Relaxed surfaces of TlHf4Nb8Si12Sb8Te4 (Cmmm)

Miller indices refer to the conventional cell with roughly a = 5.2 Å, b = 56.5 Å, c = 5.2 Å. A slab's termination, or an adsorbate's site, needn't be the most stable one. Unless it was free, the lattice is the bulk crystal's, which may come from another functional.

A (010) slab (8 Hf, 16 Nb, 16 Sb, 24 Si, 8 Te and 2 Tl atoms), relaxed in r2SCAN+rVV10:
74
Lattice="5.1548 0 0 0 10.3118 0 0 0 43.1879" pbc="T T F"
Tl 0 0 7.764
Te 2.577 0 9.904
Te 0 2.559 9.894
Te 2.577 5.156 9.889
Te 0 7.753 9.894
Hf 2.577 2.579 11.32
Hf 0 5.156 11.324
Hf 2.577 7.732 11.32
Hf 0 0 11.363
Si 1.295 1.29 13.39
Si 3.86 1.29 13.39
Si 1.283 3.867 13.382
Si 3.871 3.867 13.382
Si 1.284 6.445 13.382
Si 3.871 6.445 13.382
Si 1.295 9.022 13.389
Si 3.859 9.022 13.389
Nb 2.577 -0.001 15.372
Nb 0 2.58 15.366
Nb 2.577 5.155 15.361
Nb 0 7.734 15.366
Sb 0 0.001 16.554
Sb 2.577 2.578 16.552
Sb 0 5.157 16.553
Sb 2.577 7.733 16.552
Sb 2.577 -0.001 18.445
Sb 0 2.578 18.444
Sb 2.577 5.155 18.442
Sb 0 7.735 18.444
Nb 0 0 19.632
Nb 2.577 2.578 19.632
Nb 0 5.156 19.631
Nb 2.577 7.733 19.631
Si 1.289 1.289 21.594
Si 3.866 1.289 21.594
Si 1.289 3.867 21.594
Si 3.866 3.867 21.594
Si 1.289 6.445 21.594
Si 3.866 6.445 21.594
Si 1.289 9.023 21.594
Si 3.866 9.023 21.594
Nb 2.577 0 23.556
Nb 0 2.578 23.556
Nb 2.577 5.157 23.556
Nb 0 7.733 23.556
Sb 0 0 24.744
Sb 2.577 2.579 24.743
Sb 0 5.155 24.744
Sb 2.577 7.734 24.746
Sb 2.577 0 26.636
Sb 0 2.577 26.633
Sb 2.577 5.157 26.636
Sb 0 7.733 26.635
Nb 2.577 2.579 27.816
Nb 0 5.156 27.822
Nb 2.577 7.735 27.827
Nb 0 10.31 27.822
Si 1.295 1.288 29.798
Si 3.86 1.288 29.798
Si 1.295 3.868 29.799
Si 3.859 3.868 29.799
Si 1.284 6.445 29.806
Si 3.871 6.445 29.806
Si 1.283 9.023 29.806
Si 3.871 9.023 29.806
Hf 0 2.578 31.825
Hf 2.577 5.157 31.868
Hf 0 7.733 31.864
Hf 2.577 10.31 31.868
Te 0 0.019 33.294
Te 2.577 2.578 33.284
Te 0 5.136 33.294
Te 2.577 7.734 33.299
Tl 0 2.578 35.424

A (171) slab (16 Hf, 32 Nb, 32 Sb, 48 Si, 16 Te and 4 Tl atoms), relaxed in r2SCAN+rVV10 with the first 61 atoms held:
148
Lattice="7.2908 0 0 -1.82 30.941 0 0 0 28.5404" pbc="T T F"
Sb 0.005 18.772 11.903
Sb 3.651 18.772 11.903
Sb 0.006 27.734 11.958
Sb 3.652 27.734 11.958
Te 1.827 6.077 12.159
Te 5.472 6.079 12.16
Si 0.007 15.136 12.257
Si 3.649 15.135 12.259
Si 0.006 24.114 12.32
Si 3.651 24.114 12.32
Si 1.826 2.151 12.384
Si 5.473 2.152 12.382
Hf 0.005 12.528 13.078
Hf 3.65 12.501 13.066
Nb 1.828 16.939 13.074
Nb 5.473 16.937 13.073
Nb 1.828 25.901 13.129
Nb 5.474 25.901 13.129
Hf 0.004 4.034 13.235
Hf 3.649 4.008 13.223
Nb 0.005 21.575 13.172
Nb 3.651 21.575 13.172
Nb 0.006 30.537 13.227
Nb 3.652 30.539 13.228
Si 1.828 14.384 13.917
Si 5.472 14.383 13.92
Si 0.005 1.4 14.043
Si 3.647 1.4 14.044
Si 1.828 23.362 13.981
Si 5.473 23.362 13.981
Te 1.827 10.458 14.142
Te 5.472 10.456 14.141
Sb 1.828 19.743 14.343
Sb 5.473 19.742 14.343
Sb 1.828 28.705 14.398
Sb 5.474 28.704 14.398
Tl 3.649 7.516 14.811
Sb 0.005 17.269 15.224
Sb 3.65 17.268 15.224
Sb 0.005 26.231 15.279
Sb 3.651 26.23 15.279
Te 1.826 4.576 15.481
Te 5.472 4.574 15.48
Si 0.003 13.632 15.58
Si 3.651 13.633 15.578
Si 0.005 22.611 15.641
Si 3.65 22.611 15.641
Si 1.827 0.649 15.703
Si 5.47 0.648 15.705
Hf 0.004 10.998 16.387
Hf 3.649 11.025 16.399
Nb 1.827 15.434 16.394
Nb 5.472 15.436 16.395
Hf 0.003 2.504 16.544
Nb 0.005 20.072 16.493
Nb 3.65 20.072 16.493
Nb 1.828 24.398 16.45
Nb 5.473 24.398 16.45
Nb 0.005 29.036 16.549
Nb 3.651 29.034 16.548
Hf 3.648 2.531 16.556
Te 1.865 13.593 7.514
Tl 3.405 9.979 8.406
Te 1.787 7.177 8.451
Te 5.438 7.282 8.542
Sb 0.012 20.418 8.496
Sb 3.646 20.421 8.497
Sb 0.009 29.355 8.551
Sb 3.648 29.355 8.551
Si 1.819 3.494 9.143
Si 5.467 3.501 9.138
Si 0.023 16.672 9.059
Si 3.642 16.682 9.065
Si 0.005 25.561 9.116
Si 3.652 25.562 9.116
Hf 0.132 14.032 9.726
Hf 3.545 14.05 9.733
Nb 1.828 18.469 9.813
Nb 5.476 18.465 9.803
Nb 1.829 27.409 9.848
Nb 5.474 27.412 9.848
Hf -0.014 5.48 9.888
Hf 3.637 5.531 9.918
Nb 0.008 23.09 9.919
Nb 3.649 23.091 9.919
Nb 1.844 1.09 10.011
Nb 5.451 1.091 10.008
Si 5.48 15.915 10.528
Te 5.476 12.036 10.582
Si 1.83 15.94 10.624
Si 0 2.863 10.707
Si 3.647 2.884 10.703
Si 1.828 24.851 10.651
Si 5.474 24.851 10.651
Tl -0.071 8.905 10.781
Te 1.831 11.948 10.885
Sb 1.828 21.216 10.936
Sb 5.474 21.218 10.927
Sb 1.829 30.144 10.999
Sb 5.473 30.161 10.987
Si 1.829 12.909 17.237
Si 5.475 12.92 17.223
Si 1.827 21.873 17.303
Si 5.473 21.873 17.302
Si 1.827 30.812 17.295
Si 5.472 30.807 17.294
Te 5.482 8.989 17.447
Te 1.838 8.873 17.703
Sb 1.825 18.246 17.671
Sb 5.476 18.241 17.671
Sb 1.827 27.181 17.727
Sb 5.472 27.181 17.726
Tl 6.903 6.116 18.531
Sb 0.02 15.83 18.631
Sb 3.637 15.858 18.608
Sb 0.005 24.764 18.692
Sb 3.65 24.764 18.693
Si 0.008 12.231 18.909
Si 3.66 12.197 18.908
Te 1.816 3.098 18.96
Te 5.456 3.066 18.958
Si 0.005 21.133 18.971
Si 3.65 21.135 18.97
Si 0.001 30.025 19.013
Si 3.644 30.029 19.015
Nb 1.864 13.958 19.635
Nb 5.444 14.018 19.592
Hf 0.004 0.975 19.672
Hf 3.63 0.965 19.68
Hf -0.101 9.703 19.711
Hf 3.809 9.652 19.682
Nb 1.827 22.896 19.706
Nb 5.474 22.895 19.706
Nb 0.006 18.574 19.777
Nb 3.649 18.579 19.774
Nb 0.002 27.515 19.832
Nb 3.65 27.518 19.832
Si 1.856 11.533 20.532
Si 5.477 11.619 20.47
Si 1.827 20.424 20.506
Si 5.473 20.426 20.505
Si 1.824 29.382 20.578
Si 5.469 29.39 20.575
Te 5.543 7.838 21.111
Sb 1.833 16.632 21.075
Sb 5.468 16.629 21.066
Sb 1.827 25.578 21.121
Sb 5.472 25.576 21.12

A (041) slab (12 Hf, 24 Nb, 24 Sb, 36 Si, 12 Te and 3 Tl atoms), relaxed in r2SCAN+rVV10:
111
Lattice="5.1559 0 0 -2.5779 30.0141 0 0 0 28.9593" pbc="T T F"
Sb 2.578 18.108 7.612
Nb 0 19.125 7.682
Te 2.578 24.877 7.846
Te 2.578 1.052 8.041
Sb 0 9.585 8.063
Nb 2.578 10.639 8.094
Si -1.272 21.308 8.058
Si 1.272 21.308 8.058
Sb 0 16.061 8.411
Si 1.309 12.824 8.498
Si 3.847 12.824 8.498
Hf 0 2.1 8.585
Hf 0 23.7 8.565
Sb 2.578 7.587 8.828
Si 1.294 4.413 8.9
Si 3.862 4.413 8.9
Nb 2.578 15.098 9.017
Tl 2.578 27.946 9.164
Nb 0 6.632 9.466
Nb 2.578 19.928 9.96
Sb 0 18.771 10.342
Nb 0 11.417 10.382
Si -1.276 22.216 10.425
Si 1.276 22.216 10.425
Te 0 25.969 10.403
Hf 2.578 2.789 10.734
Sb 2.578 10.244 10.753
Si 1.302 13.688 10.86
Si 3.854 13.688 10.86
Sb 2.578 17.105 10.913
Hf 2.578 24.607 10.871
Te 0 1.316 11.233
Si 1.277 5.157 11.283
Si 3.879 5.157 11.283
Sb 0 8.595 11.376
Nb 0 15.963 11.364
Nb 2.578 7.435 11.811
Nb 0 20.839 12.342
Sb 2.578 19.715 12.742
Nb 2.578 12.29 12.77
Si -1.292 23.137 12.83
Si 1.292 23.137 12.83
Te 2.578 26.88 12.81
Hf 0 3.634 13.202
Sb 0 11.175 13.171
Si 1.286 14.566 13.266
Si 3.87 14.566 13.266
Hf 0 25.537 13.333
Sb 0 17.952 13.381
Te 2.578 2.276 13.637
Si 1.293 6.004 13.699
Si 3.862 6.004 13.699
Sb 2.578 9.418 13.816
Nb 2.578 16.84 13.785
Nb 0 8.286 14.228
Tl 0 0 14.48
Nb 2.578 21.728 14.732
Sb 0 20.596 15.144
Nb 0 13.175 15.174
Si -1.284 24.01 15.26
Si 1.284 24.01 15.26
Te 0 27.738 15.323
Hf 2.578 4.477 15.626
Sb 2.578 12.062 15.578
Si -1.292 15.448 15.694
Si 1.292 15.448 15.694
Sb 2.578 18.839 15.789
Hf 2.578 26.38 15.758
Te 0 3.135 16.15
Si 1.286 6.877 16.13
Si 3.87 6.877 16.13
Sb 0 10.299 16.218
Nb 0 17.725 16.189
Nb 2.578 9.175 16.618
Nb 0 22.579 17.148
Nb 2.578 14.051 17.595
Sb 2.578 21.42 17.583
Si -1.301 24.857 17.677
Si 1.301 24.857 17.677
Te 2.578 28.698 17.727
Sb 0 12.909 18.046
Hf 0 5.407 18.088
Si -1.276 16.327 18.099
Si 1.276 16.327 18.099
Sb 0 19.77 18.206
Hf 0 27.225 18.225
Si 1.301 7.798 18.535
Si 3.854 7.798 18.535
Te 2.578 4.045 18.556
Sb 2.578 11.243 18.617
Nb 2.578 18.597 18.577
Nb 0 10.086 18.999
Nb 2.578 23.382 19.493
Tl 0 2.068 19.795
Nb 0 14.917 19.943
Sb 0 22.427 20.132
Si -1.284 25.601 20.059
Si 1.284 25.601 20.059
Hf 2.578 6.314 20.394
Hf 2.578 27.914 20.375
Sb 2.578 13.953 20.548
Si -1.269 17.19 20.461
Si 1.269 17.19 20.461
Si 1.306 8.706 20.901
Si 3.85 8.706 20.901
Nb 0 19.375 20.865
Sb 2.578 20.429 20.897
Te 0 28.962 20.918
Te 0 5.138 21.113
Nb 2.578 10.889 21.278
Sb 0 11.906 21.347

A (010) slab (4 Hf, 8 Nb, 8 Sb, 12 Si, 4 Te and 1 Tl atoms), relaxed in r2SCAN+rVV10 with the first 24 atoms held:
37
Lattice="5.1559 0 0 0 5.1548 0 0 0 40.786" pbc="T T F"
Si 1.291 1.288 13.388
Si 3.865 1.288 13.388
Si 1.291 3.866 13.388
Si 3.865 3.866 13.388
Nb 2.578 0 15.368
Nb 0 2.577 15.366
Sb 0 0 16.555
Sb 2.578 2.577 16.555
Sb 2.578 0 18.446
Sb 0 2.577 18.445
Nb 0 0 19.632
Nb 2.578 2.577 19.632
Si 1.289 1.289 21.594
Si 3.867 1.289 21.594
Si 1.289 3.866 21.594
Si 3.867 3.866 21.594
Nb 2.578 0 23.555
Nb 0 2.577 23.556
Sb 0 0 24.742
Sb 2.578 2.577 24.742
Sb 2.578 0 26.633
Sb 0 2.577 26.633
Nb 0 0 27.82
Nb 2.578 2.577 27.822
Tl 0 0 7.809
Te 2.578 0 9.9
Te 0 2.577 9.901
Hf 2.578 2.577 11.325
Hf 0 0 11.362
Si 1.289 1.289 29.803
Si 3.867 1.289 29.803
Si 1.289 3.866 29.803
Si 3.867 3.866 29.803
Hf 2.578 0 31.876
Hf 0 2.577 31.876
Te 0 0 33.29
Te 2.578 2.577 33.29

A (171) slab (16 Hf, 32 Nb, 32 Sb, 48 Si, 16 Te and 4 Tl atoms), relaxed in r2SCAN+rVV10 with the first 55 atoms held:
148
Lattice="7.2908 0 0 -1.82 30.941 0 0 0 27.8713" pbc="T T F"
Si -0.002 4.612 11.59
Si 3.647 4.613 11.588
Si 0 13.592 11.651
Si 3.646 13.591 11.651
Si 0.002 22.571 11.713
Si 3.646 22.569 11.715
Hf -0.001 1.979 12.397
Hf 3.645 2.005 12.409
Nb 1.822 6.415 12.404
Nb 5.468 6.417 12.405
Nb 0 11.053 12.503
Nb 3.645 11.053 12.503
Nb 1.823 15.378 12.46
Nb 5.468 15.379 12.46
Nb 0.001 20.017 12.559
Nb 3.646 20.015 12.558
Hf 5.469 24.426 12.554
Hf 1.824 24.453 12.566
Si 5.468 3.862 13.248
Si 1.821 3.861 13.251
Si 1.823 12.84 13.312
Si 5.468 12.84 13.312
Si 1.825 21.819 13.373
Si 5.467 21.818 13.375
Te 0.002 30.874 13.472
Te 3.647 30.876 13.473
Sb 1.822 9.22 13.674
Sb 5.468 9.22 13.674
Sb 1.823 18.182 13.729
Sb 5.468 18.182 13.729
Tl 5.469 27.935 14.142
Sb -0.001 6.746 14.555
Sb 3.645 6.746 14.555
Sb 0 15.708 14.61
Sb 3.645 15.708 14.61
Te 0.001 24.993 14.811
Te 3.646 24.995 14.812
Si 0 3.11 14.909
Si 3.643 3.109 14.911
Si 0 12.088 14.972
Si 3.645 12.088 14.972
Si -0.001 21.066 15.036
Si 3.647 21.068 15.034
Hf -0.002 0.502 15.73
Hf 3.644 0.476 15.718
Nb 1.822 4.913 15.726
Nb 5.467 4.912 15.725
Nb -0.001 9.55 15.824
Nb 3.645 9.55 15.824
Nb 1.822 13.875 15.781
Nb 5.468 13.875 15.781
Nb 0 18.512 15.879
Nb 3.645 18.513 15.88
Hf 1.823 22.923 15.875
Hf 5.468 22.949 15.887
Te 0.015 27.544 7.698
Te 3.633 27.552 7.706
Sb 0 9.875 7.833
Sb 3.645 9.876 7.835
Tl 5.475 30.093 7.777
Sb -0.002 18.822 7.878
Sb 3.649 18.822 7.878
Si 0 6.077 8.352
Si 3.645 6.07 8.355
Si 0.001 15.028 8.446
Si 3.645 15.028 8.446
Si 0.002 23.864 8.445
Si 3.646 23.864 8.445
Nb 1.824 7.937 9.118
Nb 5.466 7.938 9.118
Hf -0.001 3.549 9.22
Hf 3.645 3.538 9.226
Nb 1.823 16.881 9.174
Nb 5.469 16.879 9.174
Hf 1.824 25.841 9.161
Hf 5.469 25.889 9.174
Nb 0.001 12.559 9.251
Nb 3.645 12.56 9.251
Nb -0.015 21.479 9.345
Nb 3.662 21.479 9.345
Si 1.822 5.42 9.92
Si 5.468 5.42 9.92
Te 1.822 1.435 9.988
Te 5.468 1.434 9.986
Si 1.823 14.322 9.981
Si 5.468 14.321 9.981
Si 1.824 23.256 10.033
Si 5.469 23.275 10.028
Tl 1.823 29.236 10.029
Sb 1.823 10.687 10.261
Sb 5.468 10.688 10.261
Sb 1.823 19.621 10.325
Sb 5.469 19.606 10.335
Sb 0 8.266 11.227
Sb 3.645 8.266 11.228
Sb 0.001 17.209 11.28
Sb 3.645 17.209 11.28
Te 0.002 26.469 11.387
Te 3.646 26.469 11.388
Si 1.821 2.391 16.567
Si 5.467 2.391 16.567
Si 5.467 11.35 16.633
Si 1.822 11.35 16.633
Si 1.823 20.284 16.623
Si 5.468 20.289 16.626
Te 0.009 29.419 16.892
Te 3.639 29.419 16.893
Sb 1.824 7.725 17.005
Sb 5.465 7.725 17.004
Sb 1.823 16.658 17.057
Sb 5.468 16.659 17.057
Sb -0.001 5.338 17.947
Sb 3.644 5.311 17.965
Sb 0 14.241 18.024
Sb 3.645 14.242 18.024
Si -0.001 1.658 18.247
Si 3.644 1.689 18.248
Si -0.001 10.611 18.301
Si 3.645 10.61 18.301
Si -0.001 19.504 18.346
Si 3.646 19.504 18.347
Te -0.004 23.494 18.29
Te 3.65 23.494 18.29
Tl 1.827 26.608 18.342
Nb 1.791 3.459 18.943
Nb 5.497 3.459 18.943
Nb 1.823 12.372 19.035
Nb 5.467 12.373 19.034
Hf 1.823 21.396 19.002
Hf 5.468 21.383 19.014
Nb -0.001 8.057 19.109
Nb 3.645 8.052 19.111
Hf 5.469 29.962 19.118
Nb 0.001 16.992 19.163
Nb 3.644 16.992 19.163
Hf 1.824 30.032 19.169
Si 1.816 1.083 19.835
Si 5.472 1.082 19.835
Si 1.822 9.905 19.839
Si 5.467 9.905 19.839
Si 1.823 18.866 19.904
Si 5.468 18.857 19.907
Sb 1.816 6.115 20.408
Sb 5.472 6.115 20.408
Sb 1.823 15.054 20.453
Sb 5.468 15.054 20.454
Te 0.001 28.267 20.51
Te 3.646 28.271 20.515

A (150) slab (12 Hf, 24 Nb, 24 Sb, 36 Si, 12 Te and 3 Tl atoms), relaxed in r2SCAN+rVV10 with the first 49 atoms held:
111
Lattice="5.1548 0 0 0 30.9952 0 0 0 29.5567" pbc="T T F"
Hf 0 2.93 12.005
Nb 2.577 15.73 12.189
Sb 2.577 28.121 12.185
Si 1.288 0.541 12.332
Si 3.866 0.541 12.332
Te 0 9.689 12.261
Si 1.288 13.395 12.54
Si 3.866 13.395 12.54
Te 2.577 4.246 12.607
Sb 0 16.812 12.683
Nb 0 29.2 12.679
Hf 2.577 10.98 12.852
Nb 0 24.25 13.25
Sb 2.577 18.531 13.469
Tl 0 6.432 13.607
Si 1.289 21.93 13.607
Si 3.866 21.93 13.607
Sb 2.577 25.329 13.744
Nb 0 19.61 13.963
Hf 2.577 1.884 14.362
Nb 0 14.66 14.534
Sb 0 27.048 14.53
Te 2.577 8.619 14.606
Si 1.288 30.465 14.673
Si 3.866 30.465 14.673
Si 1.288 12.324 14.881
Si 3.866 12.324 14.881
Te 0 3.176 14.952
Sb 2.577 15.739 15.028
Nb 2.577 28.13 15.024
Hf 0 9.935 15.208
Nb 2.577 23.178 15.595
Sb 0 17.459 15.814
Si 1.289 20.858 15.951
Si 3.866 20.858 15.951
Sb 0 24.257 16.088
Nb 2.577 18.538 16.307
Hf 0 0.786 16.694
Te 0 7.545 16.95
Nb 2.577 13.586 16.878
Sb 2.577 25.977 16.874
Si 1.288 29.392 17.021
Si 3.866 29.392 17.021
Si 1.288 11.251 17.229
Si 3.866 11.251 17.229
Te 2.577 2.102 17.296
Sb 0 14.668 17.372
Nb 0 27.056 17.368
Hf 2.577 8.836 17.54
Te 0 12.042 7.437
Nb 2.577 17.8 7.694
Sb 0 18.821 7.697
Si 1.305 15.594 7.901
Si 3.85 15.594 7.901
Hf 2.577 13.172 8.227
Tl 0 8.965 8.648
Sb 2.577 20.806 8.651
Nb 0 26.257 8.743
Sb 2.577 27.316 8.79
Si 1.266 24.044 8.977
Si 3.889 24.044 8.977
Nb 0 21.728 9.325
Te 0 4.928 9.535
Sb 0 29.278 9.701
Hf 2.577 3.786 9.883
Te 2.577 10.778 9.902
Nb 0 16.827 9.9
Si 1.286 1.468 10.015
Si 3.869 1.468 10.015
Si 1.3 14.506 10.193
Si 3.855 14.506 10.193
Sb 2.577 17.958 10.373
Nb 2.577 30.201 10.411
Hf 0 12.098 10.474
Nb 2.577 25.315 10.955
Sb 0 19.578 11.07
Si 1.28 22.998 11.264
Si 3.875 22.998 11.264
Sb 0 26.47 11.423
Nb 2.577 20.681 11.605
Nb 0 22.105 17.953
Sb 2.577 16.317 18.135
Si 1.298 19.787 18.293
Si 3.857 19.787 18.293
Tl 0 4.215 18.428
Sb 2.577 23.207 18.484
Nb 0 17.47 18.601
Nb 0 12.584 19.146
Hf 2.577 30.726 19.122
Sb 0 24.83 19.185
Si 1.281 28.281 19.362
Si 3.873 28.281 19.362
Si 1.295 10.318 19.541
Si 3.86 10.318 19.541
Te 0 1.006 19.669
Hf 0 8.006 19.674
Nb 2.577 25.957 19.654
Sb 2.577 13.505 19.857
Te 2.577 6.868 20.037
Nb 2.577 21.055 20.23
Si 1.311 18.739 20.581
Si 3.844 18.739 20.581
Sb 0 15.463 20.763
Nb 2.577 16.525 20.814
Sb 0 21.969 20.91
Hf 0 29.592 21.346
Si 1.267 27.172 21.646
Si 3.888 27.172 21.646
Sb 2.577 23.929 21.821
Nb 0 24.973 21.865
Te 2.577 30.633 22.118

A (171) slab (16 Hf, 32 Nb, 32 Sb, 48 Si, 16 Te and 4 Tl atoms), relaxed in r2SCAN+rVV10 with the first 86 atoms held:
148
Lattice="7.2908 0 0 -1.82 30.941 0 0 0 30.7795" pbc="T T F"
Hf 0.004 10.998 11.984
Hf 3.649 11.025 11.996
Nb 1.827 15.434 11.991
Nb 5.472 15.436 11.992
Nb 1.828 24.398 12.047
Nb 5.473 24.398 12.047
Hf 0.003 2.504 12.141
Nb 0.005 20.072 12.09
Nb 3.65 20.072 12.09
Nb 0.005 29.036 12.146
Nb 3.651 29.034 12.145
Hf 3.648 2.531 12.153
Si 1.826 12.88 12.838
Si 5.473 12.881 12.835
Si 1.827 21.859 12.899
Si 5.473 21.859 12.899
Si 1.83 30.838 12.961
Si 5.472 30.837 12.963
Te 1.826 8.953 13.059
Te 5.472 8.955 13.06
Sb 1.827 18.239 13.261
Sb 5.472 18.24 13.261
Sb 1.828 27.201 13.316
Sb 5.473 27.202 13.316
Tl 0.003 6.013 13.729
Sb 0.004 15.765 14.142
Sb 3.649 15.766 14.142
Sb 0.005 24.727 14.197
Sb 3.65 24.727 14.197
Te 1.825 3.071 14.398
Te 5.471 3.073 14.399
Si 0.005 12.129 14.496
Si 3.647 12.128 14.498
Si 0.004 21.108 14.559
Si 3.65 21.108 14.559
Si 0.004 30.086 14.623
Si 3.651 30.087 14.621
Hf 0.003 9.521 15.317
Hf 3.648 9.495 15.305
Nb 1.826 13.933 15.313
Nb 5.472 13.931 15.312
Nb 0.004 18.569 15.411
Nb 3.649 18.569 15.411
Nb 1.827 22.895 15.368
Nb 5.472 22.894 15.368
Hf 0.002 1.028 15.474
Hf 3.648 1.001 15.462
Nb 0.005 27.531 15.466
Nb 3.65 27.533 15.467
Si 1.827 11.378 16.156
Si 5.47 11.377 16.159
Si 1.827 20.356 16.22
Si 5.472 20.356 16.22
Si 1.826 29.334 16.284
Si 5.474 29.335 16.282
Te 5.471 7.449 16.38
Te 1.825 7.452 16.381
Sb 1.826 16.736 16.582
Sb 5.472 16.736 16.582
Sb 1.827 25.698 16.637
Sb 5.472 25.698 16.637
Tl 3.648 4.51 17.05
Sb 0.003 14.263 17.463
Sb 3.648 14.262 17.463
Sb 0.004 23.224 17.518
Sb 3.649 23.224 17.518
Te 1.825 1.57 17.72
Te 5.47 1.568 17.719
Si 0.001 10.625 17.819
Si 3.65 10.626 17.817
Si 0.003 19.604 17.88
Si 3.649 19.604 17.881
Si 0.005 28.584 17.942
Si 3.649 28.582 17.944
Hf 0.002 7.992 18.626
Hf 3.648 8.018 18.638
Nb 1.825 12.428 18.633
Nb 5.471 12.429 18.634
Nb 0.003 17.066 18.732
Nb 3.648 17.066 18.732
Nb 1.826 21.391 18.689
Nb 5.472 21.391 18.689
Nb 0.004 26.03 18.788
Nb 3.649 26.028 18.787
Hf 5.472 30.439 18.783
Hf 1.827 30.465 18.795
Sb 0.005 18.867 7.448
Sb 3.65 18.868 7.449
Si 0.006 15.063 7.965
Si 3.65 15.062 7.965
Nb 1.828 16.931 8.711
Nb 5.472 16.93 8.711
Hf 0.008 12.535 8.879
Hf 3.65 12.534 8.881
Nb 0.005 21.539 8.911
Nb 3.65 21.538 8.912
Si 1.827 14.423 9.53
Si 5.474 14.422 9.53
Te 1.832 10.423 9.598
Te 5.471 10.424 9.599
Si 1.828 23.187 9.659
Si 5.472 23.188 9.659
Sb 1.827 19.685 9.855
Sb 5.473 19.685 9.855
Te 5.444 3.849 10.391
Tl 4.041 6.707 10.702
Sb 0.004 17.281 10.818
Sb 3.65 17.281 10.818
Sb 0.005 26.337 10.827
Sb 3.65 26.319 10.831
Te 1.771 4.516 11.064
Si 0.004 13.656 11.249
Si 3.65 13.66 11.249
Si 0.005 22.603 11.236
Si 3.65 22.601 11.238
Si 1.824 0.537 11.374
Si 5.471 0.513 11.401
Si 1.827 9.985 19.405
Si 5.471 10.01 19.378
Si 1.826 18.86 19.543
Si 5.471 18.862 19.541
Si 1.827 27.808 19.531
Si 5.471 27.804 19.53
Te 1.88 6.006 19.715
Sb 5.471 15.145 19.948
Sb 1.825 15.127 19.953
Sb 1.826 24.182 19.962
Sb 5.471 24.182 19.962
Tl 6.9 3.815 20.078
Te 5.498 6.673 20.388
Sb 0.004 21.778 20.924
Sb 3.648 21.778 20.925
Si 0.002 18.276 21.121
Si 3.649 18.276 21.121
Te 1.819 0.1 21.181
Te 5.47 0.098 21.18
Si 0.003 27.041 21.25
Si 3.647 27.041 21.25
Nb 1.826 19.924 21.869
Nb 5.472 19.925 21.867
Hf 1.823 28.929 21.9
Hf 5.471 28.929 21.899
Nb 0.003 24.533 22.068
Nb 3.649 24.533 22.068
Si 1.825 26.4 22.815
Si 5.472 26.401 22.814
Sb 1.826 22.596 23.332
Sb 5.472 22.596 23.33

A (131) slab (12 Hf, 24 Nb, 24 Sb, 36 Si, 12 Te and 3 Tl atoms), relaxed in r2SCAN+rVV10 with the first 45 atoms held:
111
Lattice="7.2908 0 0 -1.8215 28.7134 0 0 0 26.2588" pbc="T T F"
Nb 1.823 16.109 11.015
Nb 5.468 16.109 11.015
Te 0.001 26.006 11.079
Te 3.646 26.008 11.079
Sb 0 8.89 11.472
Sb 3.645 8.889 11.472
Sb 1.823 19.129 11.601
Sb 5.468 19.13 11.601
Te 1.822 2.013 11.994
Te 5.468 2.011 11.994
Nb 0 11.91 12.058
Nb 3.645 11.91 12.058
Si -0.001 22.238 12.206
Si 3.647 22.239 12.203
Si 1.823 13.836 12.431
Si 5.468 13.836 12.431
Hf 1.823 24.238 12.592
Hf 5.468 24.267 12.598
Si -0.002 5.433 12.659
Si 3.647 5.434 12.657
Nb 1.822 7.375 13.035
Nb 5.468 7.377 13.035
Sb 0 16.927 13.031
Sb 3.645 16.927 13.031
Tl 1.823 28.019 13.326
Sb 1.822 10.398 13.621
Sb 5.468 10.398 13.621
Nb 0 19.948 13.617
Nb 3.645 19.95 13.617
Si 1.821 21.891 13.995
Si 5.47 21.892 13.993
Hf -0.001 3.058 14.054
Hf 3.645 3.087 14.059
Si 0 13.489 14.221
Si 3.645 13.489 14.221
Si 1.821 5.086 14.449
Si 5.468 5.087 14.446
Nb 1.822 15.415 14.594
Nb 5.468 15.415 14.594
Te 0 25.314 14.658
Te 3.645 25.312 14.657
Sb -0.001 8.195 15.05
Sb 3.645 8.195 15.05
Sb 1.822 18.436 15.18
Sb 5.468 18.435 15.18
Te 3.648 26.108 7.221
Sb 0 9.692 7.817
Sb 3.644 9.713 7.818
Te 1.797 2.945 8.335
Te 5.448 3.067 8.284
Nb 0 12.612 8.62
Nb 3.645 12.611 8.62
Si 0.004 22.836 8.695
Si 3.647 22.79 8.789
Tl 7 0.383 8.966
Si 1.822 14.386 8.978
Si 5.469 14.386 8.978
Hf 5.361 24.843 9.097
Hf 1.937 24.855 9.111
Si -0.003 6.191 9.216
Si 3.643 6.183 9.209
Sb 0 17.728 9.385
Sb 3.646 17.724 9.381
Nb 1.824 8.085 9.494
Nb 5.464 8.086 9.494
Sb 1.822 11.029 9.981
Sb 5.469 11.029 9.981
Nb 0.004 20.671 10.121
Nb 3.642 20.627 10.161
Hf 3.638 3.716 10.401
Hf -0.002 3.757 10.409
Si 1.817 22.528 10.417
Si 5.476 22.526 10.423
Si 0 14.175 10.65
Si 3.646 14.174 10.649
Si 1.824 5.781 10.864
Si 5.461 5.784 10.862
Nb 0 11.167 15.623
Nb 3.645 11.166 15.622
Te 1.82 1.219 15.69
Te 5.454 1.244 15.676
Si 0.01 21.537 15.829
Si 3.644 21.498 15.764
Si 1.822 13.123 15.994
Si 5.469 13.122 15.994
Si -0.004 4.845 16.217
Si 3.643 4.855 16.223
Hf 5.398 23.517 16.153
Hf 1.914 23.555 16.17
Nb 1.818 6.696 16.518
Nb 5.47 6.695 16.519
Sb 0 16.303 16.676
Sb 3.646 16.299 16.672
Tl 5.031 27.027 17.106
Nb 0.002 19.237 17.156
Nb 3.645 19.23 17.155
Sb 1.822 9.574 17.263
Sb 5.468 9.573 17.262
Hf -0.001 2.586 17.411
Hf 3.635 2.589 17.402
Si 5.463 21.155 17.448
Si 1.834 21.167 17.456
Si 0 12.911 17.664
Si 3.645 12.912 17.662
Si 1.816 4.486 17.924
Si 5.465 4.484 17.924
Nb 1.823 14.696 18.008
Nb 5.468 14.696 18.009
Te 3.675 24.418 18.309
Sb 1.825 17.616 18.843
Sb 5.464 17.615 18.84
